Relaxed structures from a DFT study of C on O's site next to C on O's site in HfO2 (P21/c); at a 3-fold site of O

They can include metastable forms, forms that only their symmetry keeps from distorting, and reference structures, such as a clean host or a free molecule. Many lattices were held, and may come from another functional. Learned potentials proposed many of the starting structures, and made any amorphous part.

A supercell with the defect (2 C, 32 Hf and 62 O atoms, charge +2), relaxed in r2SCAN:
96
Lattice="1.7293 0 -10.4475 9.3624 0 5.2101 -5.1136 -10.3633 0.0068" pbc="T T T"
Hf -2.84 -10.213 -8.826
O -0.797 -6.165 -8.621
O 1.127 -8.954 -7.887
O 1.042 -3.84 -7.934
O 1.59 -6.464 -7.733
O 1.508 -1.346 -7.7
O -1.804 -9.512 -7.11
O 3.363 -4.322 -7.006
Hf 5.097 -5.379 -6.767
Hf -0.025 -5.411 -6.743
Hf 5.102 -0.123 -6.71
Hf 2.219 -7.963 -6.296
Hf 2.188 -2.819 -6.284
Hf 7.264 -2.806 -6.343
O 3.953 -6.913 -6.057
O 3.919 -1.691 -6.137
O -1.205 -6.91 -6.016
O 5.714 -3.929 -5.351
O 0.618 -9.106 -5.326
O 5.834 -9.077 -5.264
O 0.611 -3.941 -5.317
O 6.262 -6.461 -5.124
O 1.115 -6.444 -5.115
O 1.095 -1.268 -5.103
O 6.22 -1.241 -5.14
O -2.175 -8.651 -4.436
O 2.931 -8.62 -4.404
O 8.014 -3.483 -4.448
O 2.919 -3.423 -4.401
Hf 4.657 -2.365 -4.151
Hf 9.709 -2.431 -4.17
Hf -0.461 -7.557 -4.124
Hf 4.631 -7.505 -4.139
Hf -0.464 -2.396 -4.125
Hf -3.354 -10.153 -3.698
Hf 1.763 -10.155 -3.696
Hf 1.735 -4.961 -3.689
Hf 6.864 -4.991 -3.704
O 3.506 -0.831 -3.464
O -1.649 -6.079 -3.379
O 3.481 -6.003 -3.445
O 8.625 -0.847 -3.438
O 0.198 -9.029 -2.732
O 5.187 -8.991 -2.685
O 0.165 -3.849 -2.704
O 5.301 -3.847 -2.74
O 0.671 -6.512 -2.502
O 5.784 -6.517 -2.518
O 0.681 -1.335 -2.49
O 5.801 -1.337 -2.527
O -2.594 -9.461 -1.837
O 2.467 -9.535 -1.778
O 2.45 -4.368 -1.756
O 7.624 -4.326 -1.835
Hf -0.902 -5.399 -1.511
Hf 4.213 -5.392 -1.537
Hf 4.229 -0.206 -1.535
Hf 9.272 -0.227 -1.472
Hf 1.348 -7.978 -1.111
Hf 6.425 -7.969 -1.069
Hf 1.325 -2.796 -1.098
Hf 6.438 -2.816 -1.121
O 3.128 -1.848 -0.952
O 3.089 -6.94 -0.838
O 8.153 -1.757 -0.816
O -2.079 -6.943 -0.727
O -0.162 -9.067 -0.126
O 4.862 -9.113 -0.09
O -0.239 -3.932 -0.096
O 4.86 -3.917 -0.119
O 0.281 -6.408 0.112
O 5.372 -6.427 0.096
O 0.169 -1.267 0.117
O 5.393 -1.238 0.086
C -2.526 -9.461 0.77
O 2.076 -8.608 0.836
O 7.174 -3.47 0.792
O 2.024 -3.282 0.889
Hf 3.851 -2.416 0.999
Hf -1.176 -7.495 1.103
Hf 3.792 -7.549 1.076
C 2.799 -0.274 1.119
Hf 0.916 -10.126 1.523
Hf 6.025 -4.971 1.518
Hf 0.92 -4.911 1.536
O 2.659 -5.972 1.754
O 7.725 -0.87 1.798
O 4.426 -9.028 2.519
O 4.455 -3.841 2.475
O 4.938 -6.535 2.709
O 4.773 -1.305 2.674
O 1.648 -9.514 3.449
O 6.731 -4.335 3.428
Hf 8.463 -0.231 3.682
Hf 5.564 -7.964 4.066
O 7.259 -1.747 4.373

A supercell with the defect (2 C, 32 Hf and 62 O atoms, charge +2), relaxed in HSE06:
96
Lattice="1.7293 0 -10.4475 9.3624 0 5.2101 -5.1136 -10.3633 0.0068" pbc="T T T"
Hf -2.84 -10.213 -8.825
O -0.802 -6.173 -8.606
O 1.138 -8.955 -7.892
O 1.052 -3.837 -7.94
O 1.578 -6.461 -7.725
O 1.503 -1.336 -7.693
O -1.797 -9.5 -7.123
O 3.372 -4.305 -7.021
Hf 5.091 -5.379 -6.767
Hf -0.03 -5.41 -6.742
Hf 5.099 -0.122 -6.706
Hf 2.224 -7.965 -6.295
Hf 2.192 -2.817 -6.283
Hf 7.267 -2.809 -6.344
O 3.911 -1.677 -6.124
O -1.217 -6.892 -5.997
O 3.942 -6.895 -6.039
O 5.724 -3.926 -5.361
O 0.628 -9.105 -5.334
O 5.852 -9.075 -5.266
O 0.622 -3.94 -5.323
O 6.251 -6.461 -5.119
O 1.104 -6.448 -5.107
O 1.082 -1.269 -5.094
O 6.208 -1.241 -5.133
O -2.165 -8.667 -4.453
O 8.026 -3.501 -4.469
O 2.944 -8.638 -4.424
O 2.928 -3.437 -4.417
Hf 4.653 -2.364 -4.151
Hf 9.703 -2.431 -4.172
Hf -0.465 -7.557 -4.123
Hf 4.628 -7.505 -4.139
Hf -0.47 -2.396 -4.124
Hf -3.35 -10.152 -3.697
Hf 1.767 -10.155 -3.695
Hf 1.738 -4.961 -3.69
Hf 6.869 -4.991 -3.706
O -1.661 -6.098 -3.36
O 3.47 -6.021 -3.429
O 8.611 -0.868 -3.417
O 3.496 -0.845 -3.45
O 0.208 -9.031 -2.738
O 5.194 -8.993 -2.691
O 0.174 -3.853 -2.712
O 5.312 -3.849 -2.75
O 0.661 -6.511 -2.494
O 5.775 -6.516 -2.512
O 0.67 -1.335 -2.482
O 5.79 -1.335 -2.521
O 7.636 -4.309 -1.854
O 2.479 -9.518 -1.795
O -2.587 -9.449 -1.848
O 2.46 -4.354 -1.775
Hf -0.906 -5.401 -1.51
Hf 4.209 -5.395 -1.539
Hf 4.223 -0.208 -1.534
Hf 9.268 -0.226 -1.47
Hf 1.349 -7.981 -1.11
Hf 6.429 -7.97 -1.068
Hf 1.331 -2.8 -1.099
Hf 6.443 -2.816 -1.124
O 3.122 -1.839 -0.94
O 3.076 -6.922 -0.82
O 8.14 -1.737 -0.796
O -2.088 -6.934 -0.711
O -0.155 -9.067 -0.129
O 4.873 -9.112 -0.096
O -0.229 -3.93 -0.102
O 4.871 -3.916 -0.129
O 0.27 -6.409 0.121
O 5.362 -6.43 0.103
O 0.156 -1.267 0.127
O 5.385 -1.241 0.092
C -2.514 -9.467 0.773
O 2.089 -8.629 0.815
O 7.186 -3.49 0.771
O 2.036 -3.301 0.871
Hf 3.855 -2.421 0.993
Hf -1.18 -7.491 1.107
Hf 3.787 -7.549 1.075
C 2.799 -0.279 1.118
Hf 0.918 -10.124 1.522
Hf 6.032 -4.973 1.517
Hf 0.921 -4.909 1.538
O 2.646 -5.991 1.773
O 7.711 -0.889 1.818
O 4.437 -9.029 2.514
O 4.468 -3.846 2.465
O 4.928 -6.535 2.717
O 4.758 -1.307 2.68
O 1.662 -9.495 3.429
O 6.744 -4.32 3.409
Hf 8.457 -0.234 3.681
Hf 5.567 -7.962 4.061
O 7.245 -1.729 4.393

A supercell with the defect (2 C, 32 Hf and 62 O atoms, charge +2), relaxed in PBEsol:
96
Lattice="1.7293 0 -10.4475 9.3624 0 5.2101 -5.1136 -10.3633 0.0068" pbc="T T T"
Hf -2.834 -10.211 -8.829
O -0.799 -6.162 -8.621
O 1.121 -8.958 -7.887
O 1.045 -3.839 -7.932
O 1.589 -6.466 -7.733
O 1.509 -1.347 -7.703
O -1.798 -9.513 -7.117
O 3.368 -4.321 -7.007
Hf 5.101 -5.386 -6.764
Hf -0.024 -5.415 -6.744
Hf 5.105 -0.129 -6.712
Hf 2.216 -7.968 -6.295
Hf 2.188 -2.824 -6.284
Hf 7.263 -2.811 -6.342
O 3.948 -6.911 -6.054
O 3.915 -1.688 -6.13
O -1.207 -6.911 -6.016
O 0.619 -9.108 -5.324
O 5.831 -9.08 -5.265
O 0.611 -3.941 -5.315
O 5.716 -3.93 -5.347
O 6.259 -6.461 -5.125
O 1.112 -6.444 -5.115
O 1.094 -1.267 -5.105
O 6.219 -1.24 -5.14
O -2.173 -8.653 -4.439
O 2.933 -8.621 -4.406
O 8.018 -3.482 -4.449
O 2.921 -3.425 -4.403
Hf 4.658 -2.359 -4.15
Hf 9.713 -2.425 -4.169
Hf -0.46 -7.552 -4.123
Hf 4.632 -7.502 -4.138
Hf -0.462 -2.391 -4.124
Hf 1.76 -10.15 -3.696
Hf -3.358 -10.149 -3.699
Hf 1.732 -4.956 -3.689
Hf 6.861 -4.985 -3.705
O 3.501 -0.834 -3.457
O -1.652 -6.078 -3.379
O 3.478 -6.004 -3.441
O 8.623 -0.846 -3.436
O 0.198 -9.028 -2.729
O 5.191 -8.989 -2.684
O 0.165 -3.849 -2.702
O 5.301 -3.845 -2.738
O 0.67 -6.512 -2.503
O 5.783 -6.517 -2.518
O 0.679 -1.337 -2.493
O 5.799 -1.337 -2.527
O -2.592 -9.462 -1.837
O 2.471 -9.533 -1.781
O 2.454 -4.364 -1.76
O 7.626 -4.324 -1.836
Hf -0.901 -5.404 -1.51
Hf 4.215 -5.397 -1.536
Hf 4.23 -0.211 -1.53
Hf 9.276 -0.231 -1.474
Hf 1.345 -7.982 -1.112
Hf 6.423 -7.975 -1.072
Hf 1.321 -2.801 -1.098
Hf 6.436 -2.82 -1.121
O 3.122 -1.844 -0.943
O 3.085 -6.937 -0.834
O 8.15 -1.755 -0.814
O -2.08 -6.941 -0.727
O -0.166 -9.066 -0.123
O 4.863 -9.114 -0.091
O -0.238 -3.933 -0.094
O 4.86 -3.917 -0.117
O 0.281 -6.407 0.112
O 5.372 -6.426 0.094
O 0.173 -1.268 0.114
O 5.391 -1.235 0.086
C -2.529 -9.452 0.743
O 2.077 -8.609 0.831
O 7.176 -3.47 0.789
O 2.025 -3.284 0.888
Hf 3.852 -2.412 1.001
Hf -1.178 -7.492 1.102
Hf 3.795 -7.545 1.078
C 2.805 -0.269 1.113
Hf 0.913 -10.12 1.522
Hf 6.022 -4.966 1.518
Hf 0.918 -4.908 1.537
O 2.656 -5.976 1.759
O 7.721 -0.871 1.8
O 4.428 -9.029 2.52
O 4.454 -3.842 2.478
O 4.939 -6.538 2.71
O 4.773 -1.308 2.674
O 1.648 -9.511 3.444
O 6.734 -4.334 3.426
Hf 8.463 -0.235 3.682
Hf 5.565 -7.973 4.072
O 7.258 -1.745 4.377

A supercell with the defect (2 C, 32 Hf and 62 O atoms, charge +2), relaxed in RPBE:
96
Lattice="1.7293 0 -10.4475 9.3624 0 5.2101 -5.1136 -10.3633 0.0068" pbc="T T T"
Hf 0.353 -2.43 -9.38
Hf -2.835 -10.213 -8.827
O -0.793 -6.156 -8.645
O 1.103 -8.955 -7.884
O 1.026 -3.843 -7.926
O 1.607 -6.47 -7.743
O 1.519 -1.359 -7.708
O -1.807 -9.524 -7.102
O 3.345 -4.36 -6.973
Hf 5.105 -5.384 -6.765
Hf -0.022 -5.413 -6.744
Hf 5.103 -0.127 -6.718
Hf 2.214 -7.963 -6.296
Hf 2.187 -2.824 -6.284
Hf 7.262 -2.804 -6.34
O 3.934 -1.718 -6.17
O 3.979 -6.953 -6.094
O -1.185 -6.943 -6.046
O 0.605 -9.112 -5.318
O 5.812 -9.08 -5.259
O 0.596 -3.946 -5.307
O 5.701 -3.937 -5.338
O 6.278 -6.463 -5.127
O 1.128 -6.439 -5.123
O 1.11 -1.266 -5.114
O 6.234 -1.24 -5.149
O -2.193 -8.625 -4.413
O 2.905 -8.582 -4.369
O 2.899 -3.395 -4.37
O 7.993 -3.449 -4.411
Hf 4.66 -2.366 -4.151
Hf -0.459 -7.556 -4.126
Hf 4.631 -7.505 -4.138
Hf -0.461 -2.394 -4.125
Hf -3.358 -10.155 -3.7
Hf 1.76 -10.155 -3.698
Hf 1.73 -4.959 -3.686
Hf 6.858 -4.991 -3.701
O 3.501 -5.965 -3.476
O 3.525 -0.805 -3.494
O 8.653 -0.807 -3.476
O -1.629 -6.043 -3.412
O 0.186 -9.025 -2.725
O 5.179 -8.987 -2.676
O 0.151 -3.841 -2.693
O 5.284 -3.843 -2.728
O 0.684 -6.515 -2.511
O 5.794 -6.521 -2.523
O 0.696 -1.336 -2.499
O 5.815 -1.343 -2.536
O -2.603 -9.482 -1.824
O 7.601 -4.359 -1.799
O 2.442 -9.573 -1.742
O 2.427 -4.398 -1.716
Hf -0.9 -5.397 -1.512
Hf 4.214 -5.389 -1.533
Hf 4.236 -0.205 -1.536
Hf 9.276 -0.23 -1.474
Hf 1.348 -7.975 -1.112
Hf 6.421 -7.968 -1.071
Hf 1.32 -2.79 -1.093
Hf 6.432 -2.817 -1.116
O 3.139 -1.864 -0.97
O 3.116 -6.978 -0.873
O 8.177 -1.795 -0.853
O -2.062 -6.962 -0.753
O -0.172 -9.069 -0.123
O 4.848 -9.118 -0.082
O -0.25 -3.935 -0.086
O 4.843 -3.92 -0.105
O 0.295 -6.404 0.103
O 5.387 -6.42 0.089
O 0.187 -1.262 0.105
O 5.404 -1.233 0.08
C -2.546 -9.446 0.742
O 7.149 -3.43 0.83
O 2.049 -8.564 0.875
O 1.994 -3.232 0.934
Hf 3.842 -2.406 1.008
Hf -1.176 -7.499 1.096
Hf 3.797 -7.549 1.078
C 2.808 -0.261 1.104
Hf 0.911 -10.126 1.523
Hf 6.017 -4.967 1.522
Hf 0.923 -4.911 1.535
O 2.689 -5.931 1.715
O 7.751 -0.829 1.761
O 4.412 -9.025 2.529
O 4.438 -3.832 2.489
O 4.954 -6.54 2.703
O 4.789 -1.303 2.665
O 1.615 -9.553 3.486
O 6.708 -4.367 3.464
Hf 8.464 -0.226 3.683
Hf 5.567 -7.974 4.077
O 7.285 -1.782 4.338
